Relaxed structures from a DFT study of gaseous CHFI2; name: fluorodiiodomethane

They can include metastable forms and fragments. An ion may have rearranged or come apart. Learned potentials proposed many of the starting structures.

The neutral form of CHFI2 (1 C, 1 F, 1 H and 2 I atoms, singlet), relaxed in ωB97X-D3(BJ):
5
pbc="F F F"
C 0.175 0.049 -0.063
H 0.982 -0.512 -0.526
F 0.548 1.348 0.063
I -0.183 -0.789 1.849
I -1.521 -0.096 -1.324

The cation of CHFI2 (1 C, 1 F, 1 H and 2 I atoms, charge +1, doublet), relaxed in ωB97X-D3(BJ):
5
pbc="F F F"
C 0.304 0.089 -0.106
H 1.052 -0.559 -0.557
F 0.697 1.342 0.001
I -0.458 -0.733 1.704
I -1.594 -0.139 -1.042

The anion of CHFI2 (1 C, 1 F, 1 H and 2 I atoms, charge -1, doublet), relaxed in ωB97X-D3(BJ):
5
pbc="F F F"
C 0.096 0.124 -0.193
H 0.871 -0.538 -0.576
F 0.558 1.398 -0.14
I 0.081 -0.981 2.407
I -1.607 -0.003 -1.498
